Relaxed point defects in Lu4Pd2N (Fd-3m)

Each is one defect in a periodic cell, named by the atoms that it adds and removes. Nearby atoms may have rearranged, and its site needn't be the most stable one. Unless it was free, the lattice is the bulk crystal's, which may come from another functional.

One interstitial He atom (HeLu16N4Pd8), relaxed in r2SCAN with the lattice free:
29
Lattice="6.4576 -6.4569 -0.0013 -0.0016 -6.4571 6.4576 -6.5079 -0.0513 -6.5076" pbc="T T T"
N -3.28 -3.244 -6.474
Lu -2.526 -4.891 -4.868
Lu -4.886 -2.527 -4.867
Pd 0.371 -6.011 -3.922
Pd -2.817 -2.773 -2.757
Lu -4.877 -4.91 -2.587
He 1.695 -6.478 -1.766
Lu 0.586 -8.241 -1.707
Lu -1.623 -5.784 -1.667
Lu 1.646 -4.721 -0.647
Pd -0.498 -2.751 -0.502
Pd 3.851 -6.957 -0.434
N -0.004 -6.482 -0.06
Lu -3.27 -3.272 -0.032
Pd 0.435 -10.221 0.431
Pd -3.741 -6.007 0.439
Lu -1.643 -8.103 0.657
Lu 1.606 -7.177 1.561
Lu -0.719 -4.859 1.583
Lu 4.807 -8.072 2.465
Pd 2.699 -10.192 2.758
Lu -0.026 -9.696 3.203
Lu -3.241 -6.482 3.178
N 3.228 -6.456 3.218
N -0.045 -3.263 3.219
Pd -0.502 -6.961 3.671
Lu 4.805 -10.436 4.825
Lu 2.526 -8.053 4.816
Lu 0.028 -6.461 6.409
